Relaxed point defects in RbK3Te4Cu4 (P-3m1)

Each is one defect in a periodic cell, named by the atoms that it adds and removes. Nearby atoms may have rearranged, and its site needn't be the most stable one. Unless it was free, the lattice is the bulk crystal's, which may come from another functional.

One interstitial Cu atom (Cu29K21Rb7Te28, charge +1), relaxed in r2SCAN:
85
Lattice="8.8918 7.7005 0 -2.223 11.5508 0 0 0 20.4698" pbc="T T T"
Te -0.003 2.63 2.698
Cu 4.367 5.031 2.697
Cu 0.001 5.254 2.697
Te 2.24 6.426 2.685
Te 6.614 6.388 2.702
Cu 2.369 8.939 2.7
Cu 6.716 8.959 2.697
Te 0.075 10.223 2.695
Te 4.499 10.284 2.699
Cu -2.217 11.544 2.654
Cu -0.033 12.788 2.696
Cu 4.463 12.83 2.694
Te 2.202 14.069 2.698
Te 6.649 14.153 2.699
Cu 6.694 16.721 2.695
K 2.228 3.845 5.277
K -0.003 7.698 5.277
K 4.448 7.714 5.277
K 2.235 11.549 5.27
K 6.662 11.563 5.269
K 4.44 15.388 5.265
K 8.889 7.701 5.576
Te -0.001 5.132 7.737
Te 4.441 5.139 7.733
Cu 2.207 6.428 7.727
Te 2.218 8.983 7.738
Cu 4.418 10.285 7.737
Te 4.443 12.836 7.746
Cu 2.22 14.139 7.735
Cu 6.655 14.115 7.735
Cu -0.013 2.582 7.795
Cu 6.646 6.43 7.797
Te 6.65 8.998 7.794
Cu -0.011 10.271 7.796
Te 0.017 12.841 7.794
Te 6.661 16.667 7.792
K -0.001 0 10.288
K 2.227 3.862 10.273
K 0.008 7.691 10.274
K 4.434 7.696 10.275
K 2.234 11.547 10.275
K 6.666 11.564 10.275
K 4.436 15.393 10.272
Te 0.004 2.569 12.744
Cu 0.015 5.124 12.747
Cu 4.461 5.12 12.747
Te 2.227 6.416 12.743
Te 6.67 6.416 12.744
Cu 2.237 8.972 12.747
Cu 6.684 8.974 12.748
Te 0.004 10.266 12.745
Te 4.449 10.267 12.745
Cu 0.015 12.823 12.748
Cu 4.459 12.824 12.747
Te 2.224 14.117 12.745
Te 6.67 14.118 12.745
Cu 6.684 16.672 12.748
K 0 0.001 15.2
K 2.227 3.866 15.221
K 0.01 7.691 15.22
K 4.432 7.698 15.22
K 2.236 11.549 15.218
K 6.666 11.565 15.219
K 4.436 15.394 15.22
Cu -0.013 2.584 17.678
Te 0 5.135 17.74
Te 4.443 5.141 17.745
Cu 6.649 6.433 17.681
Te 2.218 8.985 17.742
Te 6.653 8.998 17.689
Cu -0.01 10.277 17.678
Cu 4.42 10.286 17.741
Te 0.016 12.845 17.687
Cu 2.221 14.141 17.744
Cu 6.655 14.12 17.742
Te 6.664 16.673 17.689
Cu 2.208 6.431 17.762
Te 4.444 12.836 17.758
Rb 0.001 0.005 20.113
Rb 2.228 3.845 20.402
Rb -0.004 7.701 20.401
Rb 4.452 7.716 20.402
Rb 2.236 11.55 20.404
Rb 6.663 11.567 20.403
Rb 4.44 15.396 20.408

Te in place of one Rb atom (Cu28K21Rb6Te29, charge -1), loosely relaxed in r2SCAN:
84
Lattice="8.8918 7.7005 0 -2.223 11.5508 0 0 0 20.4698" pbc="T T T"
Rb 4.564 7.715 0.007
Rb 2.044 11.529 0.003
Cu 6.644 16.755 2.276
Te 6.655 14.145 2.649
Cu -0.006 5.131 2.698
Cu 4.447 5.127 2.7
Te 2.217 6.426 2.668
Cu 2.226 8.983 2.711
Cu 6.68 9.017 2.746
Te 4.433 10.287 2.691
Cu 4.451 12.833 2.701
Te 0.004 2.576 2.788
Te 6.64 6.471 2.829
Te 0.011 10.26 2.849
Cu -0.012 12.798 2.777
Te 2.195 14.117 2.77
K 2.214 3.872 5.198
K -0.045 7.702 5.164
K 4.4 7.742 5.206
K -2.21 11.546 5.202
K 2.223 11.556 5.209
K 6.663 11.571 5.178
K 4.494 15.404 5.169
Cu -0.014 2.592 7.717
Te -0.004 5.149 7.729
Te 4.448 5.145 7.708
Cu 2.209 6.436 7.722
Cu 6.656 6.441 7.723
Te 2.217 8.992 7.736
Te 6.669 8.997 7.719
Cu -0.015 10.288 7.719
Cu 4.433 10.289 7.721
Te -0.002 12.847 7.737
Te 4.444 12.847 7.722
Cu 2.209 14.142 7.722
Cu 6.653 14.139 7.722
Te 6.666 16.694 7.73
K 0.005 0.012 10.232
K 2.232 3.863 10.23
K 0.002 7.713 10.237
K 4.456 7.711 10.228
K 2.226 11.563 10.232
K 6.673 11.563 10.233
K 4.452 15.411 10.232
Te 0.017 2.58 12.724
Cu 4.473 5.134 12.748
Te 2.241 6.429 12.731
Te 6.682 6.43 12.729
Cu 2.25 8.986 12.747
Te 0.013 10.28 12.739
Te 4.459 10.276 12.731
Cu 4.47 12.834 12.748
Te 2.239 14.132 12.737
Cu 6.694 16.686 12.749
Cu 0.025 5.136 12.752
Cu 6.695 8.988 12.751
Cu 0.028 12.836 12.751
Te 6.68 14.133 12.756
K -0.002 0.022 15.259
K 2.244 3.877 15.278
K 0.071 7.701 15.254
K 4.493 7.67 15.294
K 2.245 11.55 15.264
K 6.691 11.571 15.257
K 4.43 15.45 15.296
Te 6.684 9.009 17.617
Te 6.746 16.699 17.638
Cu -0.005 2.581 17.698
Cu 0.044 10.305 17.682
Cu 4.472 10.278 17.721
Te 4.455 12.831 17.719
Te 0.01 12.851 17.676
Cu 2.208 14.136 17.728
Te 4.486 5.145 17.81
Te 0.018 5.152 17.765
Cu 2.246 6.429 17.773
Te 2.262 8.989 17.773
Cu 6.668 14.131 17.779
Cu 6.756 6.453 18.159
Rb 6.745 11.402 20.448
Te 5.976 17.987 20.445
Rb 2.136 3.737 20.466
Rb -0.031 7.796 20.451
Rb 4.249 15.072 20.464

Te in place of one Rb atom (Cu28K21Rb6Te29, charge -3), loosely relaxed in r2SCAN:
84
Lattice="8.8918 7.7005 0 -2.223 11.5508 0 0 0 20.4698" pbc="T T T"
Rb -0.078 7.834 0.017
Rb 6.717 11.529 0.023
Rb 4.53 15.549 0.012
Rb 2.14 3.807 0.055
Te -0.06 0.871 0.155
Cu 7.174 8.94 2.237
Cu -0.588 12.708 2.226
Te 2.261 6.458 2.623
Te 4.509 10.261 2.592
Cu 4.404 12.825 2.607
Te 2.155 14.092 2.602
Cu 4.492 5.101 2.704
Cu 2.263 9.029 2.698
Te 6.659 14.112 2.688
Cu 6.666 16.662 2.786
Cu 0.041 5.189 2.88
Te 6.681 6.408 2.891
Te -0.01 10.222 2.877
Te 0.011 2.752 3.522
K 4.493 7.797 5.091
K 2.179 11.607 5.07
K 4.421 15.355 5.127
K 2.453 3.964 5.211
K 0.019 7.657 5.159
K 6.44 11.63 5.209
K 6.672 19.196 5.214
Cu -0.01 2.606 7.614
Cu 2.217 6.446 7.736
Cu 6.664 6.453 7.717
Te 2.224 8.999 7.715
Te 6.665 9.005 7.748
Cu -0.01 10.286 7.717
Cu 4.426 10.29 7.725
Te 0.004 12.844 7.741
Cu 2.204 14.148 7.743
Cu 6.652 14.137 7.744
Te 0.001 5.162 7.771
Te 4.462 5.158 7.774
Te 4.427 12.851 7.773
Te 6.665 16.69 7.752
K 0.003 0.014 10.214
K 2.208 3.837 10.215
K 0.003 7.71 10.224
K 4.455 7.708 10.222
K 2.211 11.545 10.224
K 6.689 11.538 10.217
K 4.457 15.405 10.237
Te 0.009 2.55 12.717
Cu 0.016 5.103 12.744
Cu 4.464 5.101 12.745
Te 2.225 6.395 12.715
Te 6.674 6.397 12.717
Cu 2.238 8.955 12.738
Cu 6.686 8.955 12.748
Te 0.004 10.244 12.719
Te 4.453 10.25 12.703
Cu 0.022 12.801 12.749
Cu 4.462 12.807 12.738
Te 2.228 14.102 12.722
Te 6.675 14.097 12.731
Cu 6.685 16.653 12.753
K 2.175 3.842 15.326
K 0.016 7.634 15.339
K 4.378 7.615 15.276
K -2.213 11.536 15.272
K 2.302 11.475 15.273
K 6.725 11.56 15.31
K 4.429 15.36 15.31
Te 6.602 8.952 17.412
Te 0.07 12.788 17.455
Te 6.663 16.652 17.635
Cu 6.653 6.416 17.675
Cu 4.42 10.242 17.675
Cu -0.014 10.25 17.682
Cu 2.234 14.085 17.676
Te 0 5.019 17.809
Te 4.441 5.089 17.792
Cu 2.178 6.363 17.806
Te 2.216 8.927 17.781
Te 4.464 12.802 17.808
Cu 6.699 14.096 17.766
Cu -0.006 2.184 18.337
Rb 4.796 7.731 20.444
Rb 1.909 11.552 20.447

Te in place of one Rb atom (Cu28K21Rb6Te29, charge -2, atomic moments summing to 0.7 μB), relaxed in r2SCAN:
84
Lattice="8.8918 7.7005 0 -2.223 11.5508 0 0 0 20.4698" pbc="T T T"
Rb 2.2 3.847 0.03
Rb 6.669 11.591 0.003
Rb 4.521 15.526 -0.001
Te -0.078 0.98 0.209
Cu -0.501 12.7 2.232
Cu 7.058 8.943 2.267
Te 2.265 6.455 2.647
Te 4.525 10.252 2.596
Cu 4.412 12.816 2.605
Te 2.156 14.076 2.616
Cu 4.485 5.087 2.7
Cu 2.282 9.021 2.691
Te 6.65 14.119 2.715
Cu 0.034 5.22 2.789
Te 0.006 10.22 2.826
Cu 6.671 16.668 2.763
Te 6.676 6.401 2.854
Te 0.008 2.737 3.293
K 4.489 7.772 5.12
K 2.192 11.592 5.095
K 2.394 3.924 5.218
K 0.014 7.684 5.173
K 6.501 11.599 5.22
K 4.425 15.37 5.151
K 6.674 19.214 5.209
Cu -0.009 2.594 7.677
Te 0 5.149 7.735
Cu 2.215 6.442 7.722
Cu 6.665 6.447 7.716
Te 2.224 8.995 7.71
Te 6.669 9 7.74
Cu -0.011 10.284 7.718
Cu 4.428 10.287 7.723
Te 0.003 12.842 7.728
Cu 2.205 14.146 7.726
Cu 6.651 14.134 7.724
Te 6.666 16.687 7.738
Te 4.458 5.155 7.753
Te 4.43 12.846 7.758
K 2.218 3.841 10.225
K 0.004 7.7 10.227
K 4.451 7.703 10.231
K 2.214 11.545 10.23
K 6.68 11.545 10.226
K -2.22 11.552 10.225
K 4.453 15.401 10.238
Te 0.009 2.548 12.723
Cu 0.018 5.102 12.748
Cu 4.464 5.1 12.75
Te 2.227 6.393 12.728
Te 6.674 6.395 12.729
Cu 2.239 8.952 12.749
Cu 6.688 8.953 12.749
Te 0.005 10.243 12.728
Te 4.455 10.249 12.722
Cu 0.02 12.799 12.749
Cu 4.463 12.805 12.747
Te 2.227 14.099 12.73
Te 6.675 14.096 12.735
Cu 6.686 16.652 12.756
K 2.183 3.822 15.316
K 0.012 7.636 15.315
K 4.409 7.636 15.27
K -2.215 11.539 15.274
K 2.273 11.492 15.273
K 6.718 11.537 15.307
K 4.435 15.364 15.299
Te 6.618 8.95 17.511
Te 0.05 12.789 17.546
Cu 6.658 6.406 17.678
Cu -0.012 10.245 17.679
Cu 4.422 10.244 17.735
Cu 2.221 14.089 17.724
Te 6.668 16.649 17.666
Te -0.003 5.021 17.818
Te 4.444 5.092 17.78
Cu 2.182 6.362 17.784
Te 2.218 8.925 17.774
Te 4.454 12.803 17.8
Cu 6.689 14.092 17.769
Cu -0.012 2.284 18.335
Rb 4.708 7.702 20.436
Rb 1.996 11.538 20.434
Rb -0.071 7.812 20.464

Te in place of one K atom (Cu28K20Rb7Te29, charge -1), relaxed in r2SCAN:
84
Lattice="8.8918 7.7005 0 -2.223 11.5508 0 0 0 20.4698" pbc="T T T"
Rb 2.239 3.866 0.005
Rb -0.043 7.698 0.007
Rb 6.648 11.575 0.003
Rb 4.475 15.414 0.025
Te 0.034 10.328 2.43
Te 6.632 6.438 2.51
Te -0.008 2.572 2.606
Cu 0.012 5.116 2.634
Cu 4.46 5.143 2.634
Cu 6.677 8.976 2.623
Cu 0.011 12.871 2.597
Te 2.228 6.425 2.651
Cu 2.234 8.987 2.686
Te 4.438 10.292 2.694
Cu 4.468 12.85 2.705
Te 2.232 14.144 2.726
Te 6.681 14.142 2.698
Cu 6.699 16.743 2.992
K 2.162 3.729 5.214
K 0.144 7.452 5.195
K 4.576 7.712 5.182
Te -1.512 10.267 5.226
K 2.069 11.549 5.192
K 6.706 11.465 5.195
K 4.519 15.537 5.214
Cu -0.072 10.294 7.435
Te 4.419 5.15 7.708
Cu 2.197 6.436 7.725
Te 2.201 8.994 7.711
Cu 4.425 10.285 7.72
Te 4.429 12.851 7.684
Cu 2.199 14.147 7.742
Cu 6.634 14.144 7.72
Cu -0.008 2.569 7.787
Te -0.022 5.139 7.775
Cu 6.606 6.471 7.813
Te 6.659 9.011 7.793
Te 0.009 12.877 7.909
Te 6.582 16.7 7.982
K 2.216 3.886 10.243
K 0.031 7.744 10.221
K 4.434 7.724 10.215
K 2.209 11.536 10.205
K 6.644 11.568 10.216
K 0.005 0.053 10.256
K 4.349 15.382 10.255
Cu 0.004 5.149 12.743
Cu 4.449 5.145 12.747
Cu 2.228 8.998 12.745
Cu 6.671 9 12.746
Cu 0.002 12.845 12.747
Cu 4.448 12.843 12.747
Te 6.659 14.142 12.737
Cu 6.671 16.698 12.75
Te -0.011 2.595 12.774
Te 2.216 6.441 12.759
Te 6.659 6.442 12.752
Te -0.007 10.288 12.762
Te 4.436 10.29 12.759
Te 2.211 14.136 12.774
K 2.213 3.874 15.264
K -0.011 7.724 15.259
K 4.437 7.725 15.26
K 8.882 7.723 15.259
K 2.21 11.571 15.263
K 6.66 11.58 15.255
K 4.441 15.429 15.255
Te 6.654 9.016 17.747
Te 6.653 16.709 17.75
Cu -0.025 2.604 17.772
Te -0.01 5.159 17.765
Te 4.438 5.158 17.756
Cu 2.202 6.453 17.773
Cu 6.643 6.458 17.771
Te 2.204 9.012 17.768
Cu -0.029 10.305 17.772
Cu 4.418 10.309 17.766
Te -0.011 12.86 17.76
Te 4.437 12.865 17.757
Cu 2.2 14.156 17.768
Cu 6.647 14.154 17.766
Rb 8.846 7.722 20.442
Rb 2.274 11.627 20.44
Rb 4.418 7.739 20.459

Te in place of one K atom (Cu28K20Rb7Te29, charge -3), loosely relaxed in r2SCAN:
84
Lattice="8.8918 7.7005 0 -2.223 11.5508 0 0 0 20.4698" pbc="T T T"
Rb 4.351 7.747 0.046
Rb 2.28 3.775 0.11
Rb 6.621 11.611 0.068
Rb 4.497 15.403 0.125
Te 0.168 10.173 1.813
Te -0.032 2.597 2.485
Te 6.605 6.435 2.494
Cu 2.267 8.944 2.511
Cu 6.666 8.991 2.612
Cu -0.043 5.134 2.691
Cu 4.45 5.066 2.7
Te 4.45 10.31 2.705
Te 2.221 6.383 2.759
Cu 4.481 12.903 2.799
Te 2.164 14.057 2.8
Te 6.676 14.236 2.787
Cu -0.246 12.458 3.071
Cu 6.848 17.129 3.07
Te -1.39 11.084 5.049
K 2.093 3.572 5.229
K 4.563 7.715 5.171
K -0.015 7.845 5.163
K 2.103 11.509 5.182
K 6.736 11.467 5.183
K 4.589 15.652 5.227
Cu -0.242 10.408 7.286
Te -0.023 5.152 7.716
Te 4.419 5.175 7.698
Cu 2.183 6.473 7.694
Te 2.145 9.031 7.702
Cu 4.403 10.257 7.729
Te 4.414 12.833 7.68
Cu -0.001 2.572 7.819
Cu 6.669 6.444 7.818
Te 6.65 9.008 7.839
Cu 6.619 14.127 7.815
Cu 2.199 14.167 7.813
Te 0.028 12.916 8.13
Te 6.606 16.629 8.123
K 2.207 3.971 10.226
K 0.04 7.733 10.187
K 4.416 7.708 10.157
K 8.881 7.709 10.232
K 2.233 11.498 10.186
K 6.651 11.583 10.171
K 4.325 15.351 10.221
Cu 6.674 8.983 12.748
Cu 0.002 12.828 12.743
Cu 6.668 16.676 12.738
Te -0.008 2.577 12.779
Cu 0.002 5.134 12.753
Cu 4.45 5.128 12.756
Te 2.218 6.427 12.78
Te 6.657 6.427 12.777
Cu 2.227 8.983 12.754
Te -0.009 10.271 12.782
Te 4.438 10.274 12.76
Cu 4.448 12.83 12.754
Te 2.212 14.121 12.797
Te 6.66 14.121 12.773
K 6.669 11.54 15.237
K 2.226 3.842 15.258
K -0.012 7.725 15.257
K 4.448 7.697 15.257
K -2.215 11.546 15.27
K 2.198 11.547 15.258
K 4.445 15.427 15.254
Te 0.004 5.108 17.681
Cu 2.211 6.422 17.707
Te 2.224 8.978 17.709
Te 6.656 8.99 17.727
Cu 4.426 10.284 17.683
Te 0.007 12.832 17.735
Te 4.463 12.849 17.669
Cu 2.215 14.136 17.746
Cu 6.67 14.134 17.679
Te 6.664 16.685 17.74
Cu -0.011 2.56 17.752
Te 4.445 5.132 17.777
Cu 6.651 6.429 17.762
Cu -0.004 10.27 17.855
Rb -0.042 7.407 20.436
Rb 8.806 7.746 20.453
Rb 2.419 11.739 20.454

Te in place of one K atom (Cu28K20Rb7Te29, charge -2, atomic moments summing to 0.7 μB), relaxed in r2SCAN:
84
Lattice="8.8918 7.7005 0 -2.223 11.5508 0 0 0 20.4698" pbc="T T T"
Rb 4.389 7.727 0.013
Rb 6.638 11.61 0.028
Rb 2.261 3.786 0.067
Rb 4.476 15.408 0.088
Te 0.142 10.183 2.008
Te -0.033 2.602 2.542
Te 6.603 6.431 2.553
Cu 2.29 8.94 2.59
Cu 6.667 8.988 2.633
Cu -0.036 5.145 2.708
Cu 4.442 5.066 2.7
Te 2.223 6.389 2.726
Te 4.454 10.311 2.691
Cu 4.471 12.899 2.802
Te 2.154 14.059 2.805
Te 6.67 14.232 2.78
Cu -0.199 12.546 3.043
Cu 6.802 17.029 3.042
Te -1.292 11.023 4.981
K 2.107 3.658 5.238
K 4.541 7.719 5.188
K 0.004 7.761 5.187
K 2.182 11.525 5.199
K 6.719 11.479 5.197
K 4.537 15.593 5.237
Cu -0.187 10.378 7.28
Te -0.029 5.155 7.725
Te 4.413 5.169 7.709
Cu 2.181 6.466 7.709
Te 2.16 9.024 7.693
Cu 4.411 10.266 7.718
Te 4.416 12.838 7.688
Cu -0.016 2.584 7.811
Cu 6.649 6.445 7.808
Te 6.653 9.003 7.799
Cu 6.618 14.137 7.784
Cu 2.195 14.161 7.774
Te 0.007 12.901 8.016
Te 6.609 16.656 8.016
K 2.204 3.928 10.231
K 0.023 7.741 10.195
K 4.419 7.714 10.184
K 8.886 7.706 10.232
K 2.212 11.515 10.192
K 6.648 11.574 10.191
K 4.364 15.373 10.227
Cu 0.002 5.133 12.743
Cu 4.449 5.13 12.748
Cu 2.226 8.982 12.739
Cu 6.673 8.984 12.741
Cu 0.003 12.829 12.745
Cu 4.449 12.83 12.741
Cu 6.668 16.678 12.746
Te -0.008 2.576 12.765
Te 2.215 6.428 12.765
Te 6.656 6.428 12.765
Te -0.009 10.272 12.768
Te 4.436 10.275 12.754
Te 2.213 14.122 12.774
Te 6.66 14.124 12.758
K 6.666 11.548 15.242
K 2.223 3.848 15.256
K -0.008 7.713 15.256
K 4.44 7.7 15.26
K 8.888 7.701 15.261
K 2.209 11.551 15.254
K 4.442 15.419 15.253
Te 0.001 5.117 17.718
Te 2.218 8.984 17.749
Te 6.656 8.992 17.747
Cu 4.425 10.286 17.738
Te 0.001 12.835 17.747
Te 4.455 12.846 17.714
Cu 6.662 14.132 17.727
Cu -0.015 2.567 17.762
Te 4.442 5.132 17.785
Cu 2.209 6.425 17.76
Cu 6.646 6.431 17.776
Cu -0.016 10.275 17.758
Cu 2.211 14.135 17.758
Te 6.659 16.686 17.758
Rb -0.034 7.498 20.421
Rb 8.819 7.735 20.446
Rb 2.363 11.703 20.415

Te in place of one Cu atom (Cu27K21Rb7Te29, charge +1), relaxed in r2SCAN:
84
Lattice="8.8918 7.7005 0 -2.223 11.5508 0 0 0 20.4698" pbc="T T T"
Rb 2.203 3.843 0.046
Rb 8.878 7.722 0.043
Rb 6.688 11.541 0.049
Rb 4.367 7.651 0.133
Rb -0.013 7.794 0.138
Rb 2.296 11.512 0.131
Rb 4.453 15.398 0.068
Te 0.003 2.566 2.718
Cu 0.008 5.119 2.707
Cu 4.455 5.121 2.711
Te 2.215 6.412 2.748
Te 6.669 6.416 2.715
Cu 6.69 8.968 2.702
Te -0.001 10.281 2.747
Te 4.459 10.26 2.746
Cu 0.017 12.833 2.704
Cu 4.462 12.82 2.717
Te 2.226 14.12 2.713
Te 6.668 14.117 2.721
Cu 6.681 16.678 2.721
Cu 2.235 8.974 2.773
K 2.222 3.847 5.235
K -0.007 7.698 5.244
K 4.446 7.696 5.245
K 8.883 7.71 5.233
K 2.227 11.561 5.242
K 6.672 11.555 5.237
K 4.443 15.399 5.233
Cu -0.018 2.582 7.722
Te -0.004 5.137 7.718
Te 4.438 5.133 7.717
Cu 2.207 6.43 7.723
Cu 6.649 6.428 7.722
Te 2.22 8.987 7.719
Te 6.665 8.984 7.719
Cu -0.017 10.279 7.722
Cu 4.432 10.281 7.722
Te -0.008 12.836 7.719
Te 4.442 12.838 7.714
Cu 2.205 14.129 7.721
Cu 6.651 14.132 7.721
Te 6.661 16.689 7.717
K 2.22 3.851 10.197
K -0.008 7.696 10.19
K 4.443 7.696 10.19
K 8.881 7.709 10.202
K 2.226 11.562 10.191
K 6.668 11.556 10.194
K 4.44 15.399 10.196
Te 0.001 2.566 12.719
Cu 0.007 5.119 12.736
Cu 4.454 5.122 12.73
Te 2.213 6.412 12.699
Te 6.667 6.417 12.724
Cu 2.233 8.974 12.674
Cu 6.686 8.97 12.74
Te -0.005 10.279 12.695
Te 4.455 10.262 12.698
Cu 0.014 12.832 12.738
Cu 4.46 12.822 12.723
Te 2.224 14.121 12.727
Te 6.669 14.116 12.72
Cu 6.678 16.676 12.715
K 4.374 7.665 15.12
K -0.01 7.787 15.112
K 2.286 11.513 15.114
K 2.202 3.849 15.201
K 8.873 7.724 15.202
K 6.689 11.543 15.189
K 4.455 15.401 15.172
Te -0.022 2.564 17.777
Te 4.446 5.082 17.767
Te 0.045 5.577 17.786
Cu 6.633 6.288 17.772
Cu 2.367 6.462 17.774
Te 6.305 8.776 17.785
Te 2.199 8.966 17.768
Cu -0.004 10.175 17.772
Cu 4.346 10.314 17.769
Te 0.336 12.642 17.782
Te 4.49 12.831 17.771
Cu 2.344 14.136 17.771
Cu 6.615 14.174 17.771
Te 6.65 16.705 17.769

Rb in place of one Te atom (Cu28K21Rb8Te27, charge +1), relaxed in r2SCAN:
84
Lattice="8.8918 7.7005 0 -2.223 11.5508 0 0 0 20.4698" pbc="T T T"
Cu -0.133 5.505 2.616
Cu 6.629 9.128 2.578
Cu 0.898 12.238 2.601
Cu 4.413 5.213 2.693
Te 2.168 6.38 2.704
Te 6.564 6.529 2.69
Cu 2.112 8.932 2.696
Te -0.161 10.061 2.685
Te 4.297 10.227 2.682
Cu 4.381 12.745 2.695
Te 6.502 14.146 2.707
Te 2.303 14.228 2.671
Cu 6.42 16.678 2.696
Rb 0.727 2.48 3.28
K 6.498 11.585 5.227
K -0.047 7.686 5.294
K 4.43 7.764 5.257
K 4.421 15.42 5.323
K 6.528 19.01 5.349
K 2.288 11.477 5.357
K 2.508 4.114 5.48
Cu -0.025 2.588 7.634
Te -0.016 12.848 7.614
Te -0.007 5.136 7.698
Te 6.662 9.002 7.735
Cu -0.018 10.279 7.725
Cu 2.21 6.437 7.812
Cu 6.674 6.451 7.817
Te 2.214 8.982 7.783
Cu 4.425 10.279 7.797
Te 4.432 12.839 7.795
Cu 2.208 14.145 7.798
Cu 6.646 14.116 7.792
Te 6.667 16.669 7.818
Te 4.476 5.165 7.888
K 0.012 0.027 10.269
K 2.194 3.833 10.265
K 0.003 7.692 10.29
K 4.454 7.732 10.301
K 2.204 11.559 10.274
K 6.682 11.553 10.274
K 4.456 15.395 10.314
Te 0.002 2.569 12.743
Cu 0.015 5.125 12.743
Cu 4.461 5.125 12.741
Te 2.225 6.418 12.726
Te 6.674 6.423 12.741
Cu 2.233 8.976 12.744
Cu 6.681 8.979 12.745
Te 0 10.269 12.74
Te 4.445 10.274 12.741
Cu 0.012 12.824 12.743
Cu 4.455 12.827 12.744
Te 2.219 14.12 12.738
Te 6.672 14.115 12.746
Cu 6.683 16.673 12.743
K 0.002 0.014 15.223
K 2.215 3.85 15.226
K -0.002 7.694 15.211
K 4.443 7.702 15.207
K 2.214 11.559 15.219
K 6.669 11.551 15.222
K 4.44 15.404 15.208
Te -0.017 5.133 17.73
Te 4.441 5.143 17.708
Cu 2.199 6.422 17.69
Cu 6.651 6.438 17.688
Te 2.213 8.973 17.69
Te 6.656 8.991 17.715
Cu -0.022 10.275 17.691
Cu 4.428 10.278 17.684
Te 4.438 12.842 17.695
Cu 2.201 14.135 17.693
Cu 6.646 14.13 17.69
Te 6.657 16.685 17.7
Cu -0.027 2.579 17.76
Te -0.013 12.835 17.76
Rb 2.26 3.911 20.312
Rb -0.046 7.688 20.345
Rb 2.289 11.486 20.255
Rb 4.424 7.74 20.389
Rb 8.821 7.662 20.381
Rb 6.61 11.564 20.43
Rb 4.433 15.429 20.353

Rb in place of one Te atom (Cu28K21Rb8Te27, charge +3), relaxed in r2SCAN:
84
Lattice="8.8918 7.7005 0 -2.223 11.5508 0 0 0 20.4698" pbc="T T T"
Rb 6.686 11.535 0.05
Rb -0.001 0.022 0.051
Rb 2.2 3.836 0.053
Rb 0.006 7.671 0.077
Rb 4.463 7.716 0.079
Rb 2.197 11.554 0.073
Rb 4.446 15.396 0.096
Te 0.006 2.563 2.707
Cu 0.017 5.123 2.701
Cu 4.459 5.127 2.7
Te 2.23 6.409 2.698
Te 6.678 6.421 2.708
Cu 2.231 8.973 2.699
Cu 6.679 8.981 2.699
Te -0.003 10.258 2.706
Te 4.448 10.267 2.708
Cu 0.007 12.819 2.699
Cu 4.451 12.826 2.696
Te 2.216 14.115 2.711
Te 6.675 14.102 2.708
Cu 6.678 16.667 2.7
K 0.006 7.681 5.133
K 4.454 7.714 5.129
K 2.204 11.552 5.128
K 4.447 15.397 5.111
K 0 0.027 5.155
K 2.197 3.844 5.156
K 6.689 11.54 5.156
Te 4.457 5.144 7.591
Cu 2.206 6.425 7.628
Cu 6.665 6.433 7.622
Te 2.218 8.981 7.619
Cu -0.016 10.273 7.623
Cu 4.428 10.274 7.625
Te 4.422 12.838 7.593
Cu 2.196 14.134 7.623
Cu 6.65 14.111 7.621
Te 6.665 16.663 7.593
Cu -0.017 2.576 7.819
Te -0.005 5.122 7.77
Te 6.67 8.988 7.759
Te -0.014 12.833 7.771
K 2.417 3.96 10.006
K 0.007 7.748 10.016
K 4.397 7.68 10.023
K 2.255 11.51 10.013
K 6.472 11.641 10.017
K 4.446 15.397 10.016
K 6.664 19.032 10.008
Cu 4.533 5.172 12.747
Cu -0.001 5.876 12.747
Te 2.344 6.42 12.743
Te 6.745 6.354 12.746
Cu 6.074 8.666 12.745
Cu 2.185 8.943 12.746
Te -0.049 10.153 12.744
Te 4.325 10.327 12.746
Cu 0.645 12.453 12.746
Cu 4.387 12.82 12.747
Te 6.543 14.102 12.743
Te 2.279 14.221 12.745
Cu 6.674 16.608 12.749
Rb 0.069 2.572 12.754
K 2.413 3.957 15.49
K 0.004 7.747 15.485
K 4.399 7.681 15.475
K 2.251 11.512 15.484
K 6.475 11.64 15.479
K 4.444 15.4 15.481
K 6.666 19.037 15.488
Cu -0.018 2.577 17.671
Te -0.003 5.123 17.725
Te 6.671 8.989 17.735
Te -0.015 12.836 17.724
Te 4.459 5.145 17.904
Cu 2.206 6.425 17.863
Cu 6.665 6.434 17.868
Te 2.216 8.981 17.879
Cu -0.019 10.275 17.865
Cu 4.426 10.274 17.863
Te 4.42 12.839 17.895
Cu 2.195 14.136 17.866
Cu 6.649 14.109 17.869
Te 6.665 16.662 17.902
